Relaxed structures from a DFT study of these cases:
- Cr on Ru's site in RuAl (Pm-3m)
- Cr on Al's site in RuAl (Pm-3m)

They can include metastable forms and reference structures, such as a clean host or a free molecule. Learned potentials proposed many of the starting structures, and made any amorphous part.

A periodic cell (Al108CrRu107, net moment 3.6 μB), relaxed in r2SCAN:
216
Lattice="8.9509 8.9509 8.9509 -8.9509 8.9509 -8.9509 -8.9509 -8.9509 8.9509" pbc="T T T"
Al -7.414 7.414 -7.414
Ru -8.951 5.963 -5.963
Ru -5.953 5.953 -5.953
Ru -5.963 8.951 -5.963
Al -10.44 4.473 -4.473
Al -7.462 4.473 -4.473
Al -4.475 4.475 -4.475
Al -7.463 7.463 -4.481
Al -4.473 7.462 -4.473
Al -4.473 10.44 -4.473
Ru -11.934 2.982 -2.982
Ru -8.951 2.982 -2.982
Ru -5.967 2.982 -2.982
Ru -2.998 2.998 -2.998
Ru -8.951 5.969 -2.982
Ru -5.969 5.969 -2.983
Ru -2.982 5.967 -2.982
Ru -5.969 8.951 -2.982
Ru -2.982 8.951 -2.982
Ru -2.982 11.934 -2.982
Al -13.432 1.488 -1.488
Al -10.442 1.491 -1.491
Al -7.459 1.491 -1.491
Al -4.47 1.488 -1.488
Al -1.537 1.537 -1.537
Al -10.443 4.475 -1.492
Al -7.459 4.475 -1.492
Al -4.478 4.478 -1.489
Al -1.488 4.47 -1.488
Al -7.46 7.46 -1.492
Al -4.475 7.459 -1.492
Al -1.491 7.459 -1.491
Al -4.475 10.443 -1.492
Al -1.491 10.442 -1.491
Al -1.488 13.432 -1.488
Ru -14.974 0 0
Ru -11.93 0 0
Ru -8.951 0 0
Ru -5.972 0 0
Ru -2.928 0 0
Cr 0 0 0
Ru 0 2.928 0
Ru -11.933 2.982 0
Ru -8.951 2.985 0
Ru -5.969 2.982 0
Ru -2.988 2.988 0
Ru -8.951 5.965 0
Ru -5.969 5.969 0
Ru -2.982 5.969 0
Ru 0 5.972 0
Ru -5.965 8.951 0
Ru -2.985 8.951 0
Ru 0 8.951 0
Ru -2.982 11.933 0
Ru 0 11.93 0
Ru 0 14.974 0
Al -13.432 -1.488 1.488
Al -10.442 -1.491 1.491
Al -7.459 -1.491 1.491
Al -4.47 -1.488 1.488
Al -1.537 -1.537 1.537
Al -13.432 1.488 1.488
Al -10.442 1.491 1.491
Al -7.459 1.491 1.491
Al -4.47 1.488 1.488
Al -1.537 1.537 1.537
Al 1.537 1.537 1.537
Al -10.443 4.475 1.492
Al -7.459 4.475 1.492
Al -4.478 4.478 1.489
Al -1.488 4.47 1.488
Al 1.488 4.47 1.488
Al -7.46 7.46 1.492
Al -4.475 7.459 1.492
Al -1.491 7.459 1.491
Al 1.491 7.459 1.491
Al -4.475 10.443 1.492
Al -1.491 10.442 1.491
Al 1.491 10.442 1.491
Al -1.488 13.432 1.488
Al 1.488 13.432 1.488
Ru 0 0 2.928
Ru -11.934 -2.982 2.982
Ru -8.951 -2.982 2.982
Ru -5.967 -2.982 2.982
Ru -2.998 -2.998 2.998
Ru -11.933 0 2.982
Ru -8.951 0 2.985
Ru -5.969 0 2.982
Ru -2.988 0 2.988
Ru -11.934 2.982 2.982
Ru -8.951 2.982 2.982
Ru -5.967 2.982 2.982
Ru -2.998 2.998 2.998
Ru 0 2.988 2.988
Ru 2.998 2.998 2.998
Ru -8.951 5.969 2.982
Ru -5.969 5.969 2.983
Ru -2.982 5.967 2.982
Ru 0 5.969 2.982
Ru 2.982 5.967 2.982
Ru -5.969 8.951 2.982
Ru -2.982 8.951 2.982
Ru 0 8.951 2.985
Ru 2.982 8.951 2.982
Ru -2.982 11.934 2.982
Ru 0 11.933 2.982
Ru 2.982 11.934 2.982
Al -10.44 -4.473 4.473
Al -7.462 -4.473 4.473
Al -4.475 -4.475 4.475
Al -10.443 -1.492 4.475
Al -7.459 -1.492 4.475
Al -4.478 -1.489 4.478
Al -1.488 -1.488 4.47
Al -10.443 1.492 4.475
Al -7.459 1.492 4.475
Al -4.478 1.489 4.478
Al -1.488 1.488 4.47
Al 1.488 1.488 4.47
Al -10.44 4.473 4.473
Al -7.462 4.473 4.473
Al -4.475 4.475 4.475
Al -1.489 4.478 4.478
Al 1.489 4.478 4.478
Al 4.475 4.475 4.475
Al -7.463 7.463 4.481
Al -4.473 7.462 4.473
Al -1.492 7.459 4.475
Al 1.492 7.459 4.475
Al 4.473 7.462 4.473
Al -4.473 10.44 4.473
Al -1.492 10.443 4.475
Al 1.492 10.443 4.475
Al 4.473 10.44 4.473
Ru -8.951 -5.963 5.963
Ru -5.953 -5.953 5.953
Ru -8.951 -2.982 5.969
Ru -5.969 -2.983 5.969
Ru -2.982 -2.982 5.967
Ru -8.951 0 5.965
Ru -5.969 0 5.969
Ru -2.982 0 5.969
Ru 0 0 5.972
Ru -8.951 2.982 5.969
Ru -5.969 2.983 5.969
Ru -2.982 2.982 5.967
Ru 0 2.982 5.969
Ru 2.982 2.982 5.967
Ru -8.951 5.963 5.963
Ru -5.953 5.953 5.953
Ru -2.983 5.969 5.969
Ru 0 5.969 5.969
Ru 2.983 5.969 5.969
Ru 5.953 5.953 5.953
Ru -5.963 8.951 5.963
Ru -2.982 8.951 5.969
Ru 0 8.951 5.965
Ru 2.982 8.951 5.969
Ru 5.963 8.951 5.963
Al -7.414 -7.414 7.414
Al -7.414 7.414 7.414
Al 7.414 7.414 7.414
Al -7.463 -4.481 7.463
Al -4.473 -4.473 7.462
Al -7.46 -1.492 7.46
Al -4.475 -1.492 7.459
Al -1.491 -1.491 7.459
Al -7.46 1.492 7.46
Al -4.475 1.492 7.459
Al -1.491 1.491 7.459
Al 1.491 1.491 7.459
Al -7.463 4.481 7.463
Al -4.473 4.473 7.462
Al -1.492 4.475 7.459
Al 1.492 4.475 7.459
Al 4.473 4.473 7.462
Al -4.481 7.463 7.463
Al -1.492 7.46 7.46
Al 1.492 7.46 7.46
Al 4.481 7.463 7.463
Ru -5.963 -5.963 8.951
Ru -5.969 -2.982 8.951
Ru -2.982 -2.982 8.951
Ru -5.965 0 8.951
Ru -2.985 0 8.951
Ru 0 0 8.951
Ru -5.969 2.982 8.951
Ru -2.982 2.982 8.951
Ru 0 2.985 8.951
Ru 2.982 2.982 8.951
Ru -5.963 5.963 8.951
Ru -2.982 5.969 8.951
Ru 0 5.965 8.951
Ru 2.982 5.969 8.951
Ru 5.963 5.963 8.951
Al -4.473 -4.473 10.44
Al -4.475 -1.492 10.443
Al -1.491 -1.491 10.442
Al -4.475 1.492 10.443
Al -1.491 1.491 10.442
Al 1.491 1.491 10.442
Al -4.473 4.473 10.44
Al -1.492 4.475 10.443
Al 1.492 4.475 10.443
Al 4.473 4.473 10.44
Ru -2.982 -2.982 11.934
Ru -2.982 0 11.933
Ru 0 0 11.93
Ru -2.982 2.982 11.934
Ru 0 2.982 11.933
Ru 2.982 2.982 11.934
Al -1.488 -1.488 13.432
Al -1.488 1.488 13.432
Al 1.488 1.488 13.432
Ru 0 0 14.974

A periodic cell (Al107CrRu108, net moment 0.9 μB), relaxed in r2SCAN:
216
Lattice="8.9509 8.9509 8.9509 -8.9509 8.9509 -8.9509 -8.9509 -8.9509 8.9509" pbc="T T T"
Al -7.459 7.467 -7.459
Ru -8.951 5.975 -5.967
Ru -5.967 5.975 -5.967
Ru -5.971 8.954 -5.971
Al -10.441 4.476 -4.477
Al -7.459 4.478 -4.477
Al -4.477 4.476 -4.477
Al -7.459 7.457 -4.473
Al -4.467 7.451 -4.467
Al -4.473 10.443 -4.473
Ru -8.951 2.984 -2.984
Ru -5.967 2.984 -2.984
Ru -8.95 5.965 -2.982
Ru -5.968 5.965 -2.982
Ru -2.984 5.967 -2.984
Ru -5.967 8.951 -2.992
Ru -2.982 8.951 -2.982
Ru -2.982 11.934 -2.982
Al -10.445 1.492 -1.49
Al -7.459 1.492 -1.492
Al -4.473 1.492 -1.49
Al -10.444 4.474 -1.49
Al -7.459 4.474 -1.49
Al -4.475 4.474 -1.49
Al -1.5 4.484 -1.5
Al -7.459 7.461 -1.494
Al -4.477 7.46 -1.493
Al -1.49 7.458 -1.49
Al -4.477 10.443 -1.494
Al -1.49 10.443 -1.49
Al -1.49 13.427 -1.49
Ru -14.922 0.003 0.003
Ru -11.942 0 0
Ru -8.952 0.001 0.001
Ru -5.966 0.001 0.001
Ru -2.976 0 0
Ru 0.003 0.003 0.003
Ru -11.942 2.984 0
Ru -8.952 2.983 0.001
Ru -5.966 2.983 0.001
Ru -2.976 2.984 0
Ru 0.003 2.98 0.003
Ru -8.951 5.967 0
Ru -5.967 5.967 0
Ru -2.985 5.969 0
Ru 0 5.959 0
Ru 0.001 8.95 0.001
Ru -5.968 8.952 -0.001
Ru -2.984 8.951 0
Ru -2.984 11.934 0
Ru 0.001 11.936 0.001
Ru 0 14.926 0
Al -10.445 -1.49 1.492
Al -7.459 -1.492 1.492
Al -4.473 -1.49 1.492
Al -13.435 1.492 1.492
Al -10.446 1.492 1.492
Al -7.459 1.492 1.492
Al -4.472 1.492 1.492
Al -1.484 1.492 1.492
Cr 1.492 1.492 1.492
Al -10.445 4.474 1.492
Al -7.459 4.476 1.492
Al -4.473 4.474 1.492
Al -1.494 4.478 1.492
Al 1.492 4.467 1.492
Al -7.459 7.459 1.492
Al -4.477 7.461 1.492
Al -1.49 7.457 1.492
Al 1.492 7.455 1.492
Al -4.475 10.443 1.492
Al -1.492 10.443 1.492
Al 1.492 10.443 1.492
Al -1.49 13.429 1.492
Al 1.492 13.43 1.492
Ru -8.951 -2.984 2.984
Ru -5.967 -2.984 2.984
Ru -11.942 0 2.984
Ru -8.952 0.001 2.983
Ru -5.966 0.001 2.983
Ru -2.976 0 2.984
Ru 0.003 0.003 2.98
Ru -11.942 2.984 2.984
Ru -8.952 2.983 2.983
Ru -5.966 2.983 2.983
Ru -2.976 2.984 2.984
Ru 0.003 2.98 2.98
Ru 2.98 2.98 2.98
Ru -8.951 5.967 2.984
Ru -5.967 5.967 2.984
Ru -2.985 5.969 2.983
Ru 0 5.959 2.984
Ru 2.984 5.959 2.984
Ru 0.001 8.95 2.983
Ru 2.983 8.95 2.983
Ru -5.968 8.952 2.985
Ru -2.984 8.951 2.984
Ru -2.984 11.934 2.984
Ru 0.001 11.936 2.983
Ru 2.983 11.936 2.983
Al -10.441 -4.477 4.476
Al -7.459 -4.477 4.478
Al -4.477 -4.477 4.476
Al -10.444 -1.49 4.474
Al -7.459 -1.49 4.474
Al -4.475 -1.49 4.474
Al -1.5 -1.5 4.484
Al -10.445 1.492 4.474
Al -7.459 1.492 4.476
Al -4.473 1.492 4.474
Al -1.494 1.492 4.478
Al 1.492 1.492 4.467
Al -10.444 4.474 4.474
Al -7.459 4.474 4.474
Al -4.475 4.474 4.474
Al -1.5 4.484 4.484
Al 1.492 4.478 4.478
Al 4.484 4.484 4.484
Al -7.459 7.461 4.478
Al -4.477 7.46 4.476
Al -1.49 7.458 4.474
Al 1.492 7.457 4.474
Al 4.474 7.458 4.474
Al -4.477 10.443 4.478
Al -1.49 10.443 4.474
Al 1.492 10.443 4.476
Al 4.474 10.443 4.474
Ru -8.951 -5.967 5.975
Ru -5.967 -5.967 5.975
Ru -8.95 -2.982 5.965
Ru -5.968 -2.982 5.965
Ru -2.984 -2.984 5.967
Ru -8.951 0 5.967
Ru -5.967 0 5.967
Ru -2.985 0 5.969
Ru 0 0 5.959
Ru -8.951 2.984 5.967
Ru -5.967 2.984 5.967
Ru -2.985 2.983 5.969
Ru 0 2.984 5.959
Ru 2.984 2.984 5.959
Ru -8.95 5.965 5.965
Ru -5.968 5.965 5.965
Ru -2.984 5.967 5.967
Ru 0 5.969 5.969
Ru 2.983 5.969 5.969
Ru 5.967 5.967 5.967
Ru -5.967 8.951 5.975
Ru -2.982 8.951 5.965
Ru 0 8.951 5.967
Ru 2.984 8.951 5.967
Ru 5.965 8.951 5.965
Ru -2.982 11.934 5.965
Ru 5.965 11.934 5.965
Al -7.459 -7.459 7.467
Al -7.459 -4.473 7.457
Al -4.467 -4.467 7.451
Al -7.459 -1.494 7.461
Al -4.477 -1.493 7.46
Al -1.49 -1.49 7.458
Al -7.459 1.492 7.459
Al -4.477 1.492 7.461
Al -1.49 1.492 7.457
Al 1.492 1.492 7.455
Al -7.459 4.478 7.461
Al -4.477 4.476 7.46
Al -1.49 4.474 7.458
Al 1.492 4.474 7.457
Al 4.474 4.474 7.458
Al -7.459 7.457 7.457
Al -4.467 7.451 7.451
Al -1.493 7.46 7.46
Al 1.492 7.461 7.461
Al 4.476 7.46 7.46
Al 7.451 7.451 7.451
Al -4.473 10.443 7.457
Al 7.457 10.443 7.457
Ru 0.001 0.001 8.95
Ru 0.001 2.983 8.95
Ru 2.983 2.983 8.95
Ru -5.971 -5.971 8.954
Ru -5.967 -2.992 8.951
Ru -2.982 -2.982 8.951
Ru -5.968 -0.001 8.952
Ru -2.984 0 8.951
Ru -5.968 2.985 8.952
Ru -2.984 2.984 8.951
Ru -5.967 5.975 8.951
Ru -2.982 5.965 8.951
Ru 0 5.967 8.951
Ru 2.984 5.967 8.951
Ru 5.965 5.965 8.951
Al -4.473 -4.473 10.443
Al -4.477 -1.494 10.443
Al -1.49 -1.49 10.443
Al -4.475 1.492 10.443
Al -1.492 1.492 10.443
Al 1.492 1.492 10.443
Al -4.477 4.478 10.443
Al -1.49 4.474 10.443
Al 1.492 4.476 10.443
Al 4.474 4.474 10.443
Al -4.473 7.457 10.443
Al 7.457 7.457 10.443
Ru -2.982 -2.982 11.934
Ru -2.984 0 11.934
Ru 0.001 0.001 11.936
Ru -2.984 2.984 11.934
Ru 0.001 2.983 11.936
Ru 2.983 2.983 11.936
Ru -2.982 5.965 11.934
Ru 5.965 5.965 11.934
Al -1.49 -1.49 13.427
Al -1.49 1.492 13.429
Al 1.492 1.492 13.43
Ru 0 0 14.926
